Relaxed point defects in CuGaO2 (R-3m)

Each is one defect in a periodic cell, named by the atoms that it adds and removes. Nearby atoms may have rearranged, and its site needn't be the most stable one. Unless it was free, the lattice is the bulk crystal's, which may come from another functional.

One O vacancy (Cu20Ga20O39), relaxed in r2SCAN+rVV10:
79
Lattice="0 10.2327 0 7.3848 4.2636 -5.7095 -7.3848 4.2636 -5.7095" pbc="T T T"
Cu -0.017 8.528 -11.025
O -1.497 11.093 -9.582
O 1.489 11.091 -9.585
O -0.003 13.637 -9.574
O -1.477 16.18 -9.594
O 1.473 16.179 -9.593
Ga -1.449 7.693 -8.667
Ga 1.447 7.691 -8.663
Ga -2.962 10.237 -8.56
Ga -0.003 10.206 -8.647
Ga 2.956 10.236 -8.564
Ga -1.477 12.79 -8.556
Ga 1.471 12.789 -8.555
Ga -0.003 15.345 -8.566
Ga -2.96 15.357 -8.567
Ga 2.955 15.354 -8.565
O -2.928 6.84 -7.583
O 2.924 6.839 -7.581
O -0.002 6.851 -7.603
O -4.434 9.384 -7.56
O -1.455 9.366 -7.595
O 1.45 9.366 -7.593
O 4.428 9.385 -7.562
O -2.958 11.939 -7.552
O -0.002 11.913 -7.564
O 2.953 11.935 -7.555
O -4.425 14.498 -7.553
O -1.477 14.5 -7.556
O 1.472 14.5 -7.556
O 4.424 14.493 -7.551
Cu -4.419 4.272 -5.717
Cu -1.471 4.268 -5.712
Cu 1.465 4.268 -5.711
Cu 4.429 4.27 -5.714
Cu -5.909 6.816 -5.712
Cu -2.923 6.849 -5.733
Cu 2.921 6.845 -5.731
Cu 5.905 6.818 -5.709
Cu -0.006 6.871 -5.737
Cu -4.432 9.382 -5.712
Cu -1.429 9.371 -5.724
Cu 1.437 9.381 -5.723
Cu 4.419 9.387 -5.714
Cu -5.908 11.925 -5.721
Cu -2.945 11.929 -5.701
Cu -0.004 11.887 -5.706
Cu 2.933 11.915 -5.706
Cu 5.918 11.929 -5.722
O -4.417 4.276 -3.882
O -1.48 4.261 -3.867
O 1.471 4.262 -3.867
O 4.41 4.277 -3.879
O -2.953 6.828 -3.879
O -0.004 6.839 -3.877
O 2.947 6.828 -3.877
O -4.435 9.378 -3.865
O -1.464 9.391 -3.857
O 1.457 9.392 -3.854
O 4.428 9.382 -3.867
O -2.943 11.931 -3.853
O 2.937 11.932 -3.858
O -0.004 11.92 -3.844
Ga -2.957 3.405 -2.852
Ga -0.004 3.411 -2.861
Ga 2.951 3.406 -2.853
Ga -1.474 5.974 -2.87
Ga 1.468 5.976 -2.87
Ga -2.954 8.531 -2.869
Ga 2.949 8.533 -2.868
Ga -0.002 8.551 -2.81
Ga -1.46 11.074 -2.803
Ga 1.455 11.074 -2.803
O -0.002 5.12 -1.851
O -1.485 7.674 -1.85
O 1.482 7.675 -1.85
O -1.478 2.566 -1.838
O 1.474 2.566 -1.84
O -0.003 10.231 -1.712
Cu -0.002 5.116 -0.004

One O vacancy (Cu20Ga20O39, charge +1, atomic moments summing to 0.7 μB), loosely relaxed in r2SCAN+rVV10:
79
Lattice="0 10.2327 0 7.3848 4.2636 -5.7095 -7.3848 4.2636 -5.7095" pbc="T T T"
Cu -0.032 8.524 -11.226
O -1.473 11.086 -9.577
O 1.465 11.081 -9.578
O -0.003 13.645 -9.581
O -1.485 16.211 -9.579
O 1.478 16.214 -9.575
Ga -2.964 10.24 -8.576
Ga 2.957 10.238 -8.575
Ga -1.488 12.813 -8.564
Ga 1.484 12.812 -8.565
Ga -2.983 15.34 -8.563
Ga -0.003 15.349 -8.583
Ga 2.977 15.338 -8.562
Ga -1.54 7.642 -8.547
Ga 1.543 7.638 -8.528
Ga -0.003 10.311 -8.545
O -2.978 6.814 -7.55
O -0.001 6.884 -7.618
O -4.419 9.378 -7.562
O -1.425 9.357 -7.621
O 1.423 9.357 -7.617
O 4.415 9.378 -7.563
O -2.944 11.933 -7.559
O 2.942 11.931 -7.56
O 0 11.971 -7.552
O -1.478 14.524 -7.563
O 1.475 14.522 -7.563
O 2.982 6.811 -7.545
O -4.446 14.489 -7.547
O 4.443 14.486 -7.548
Cu -1.467 4.289 -5.715
Cu 1.458 4.28 -5.714
Cu -5.948 6.78 -5.708
Cu -2.947 6.838 -5.708
Cu 2.945 6.841 -5.703
Cu 5.941 6.782 -5.709
Cu -0.002 6.878 -5.734
Cu -4.414 9.381 -5.716
Cu -1.438 9.37 -5.739
Cu 1.429 9.367 -5.734
Cu 4.412 9.383 -5.716
Cu -2.938 11.913 -5.709
Cu 0 11.935 -5.704
Cu 2.934 11.916 -5.711
Cu -5.926 11.976 -5.709
Cu 5.929 11.984 -5.711
Cu -4.495 14.486 -5.705
Cu 4.494 14.481 -5.706
O -4.448 4.257 -3.864
O -1.48 4.266 -3.869
O 1.472 4.265 -3.87
O 4.434 4.259 -3.867
O -2.959 6.821 -3.867
O -0.003 6.824 -3.877
O 2.951 6.824 -3.864
O -4.43 9.378 -3.868
O -1.476 9.379 -3.88
O 1.47 9.38 -3.876
O 4.422 9.381 -3.868
O -2.951 11.934 -3.862
O -0.002 11.933 -3.862
O 2.943 11.936 -3.864
Ga -2.929 3.403 -2.856
Ga -0.003 3.409 -2.864
Ga 2.926 3.404 -2.854
Ga -1.475 5.973 -2.86
Ga 1.47 5.973 -2.859
Ga -2.946 8.525 -2.863
Ga 2.943 8.527 -2.857
Ga -0.002 8.54 -2.845
Ga -1.458 11.07 -2.843
Ga 1.453 11.072 -2.838
O -1.469 2.552 -1.84
O 1.467 2.554 -1.838
O -0.002 5.118 -1.849
O -1.477 7.676 -1.843
O 1.474 7.675 -1.842
O -0.003 10.223 -1.804
Cu -0.001 5.118 -0.007
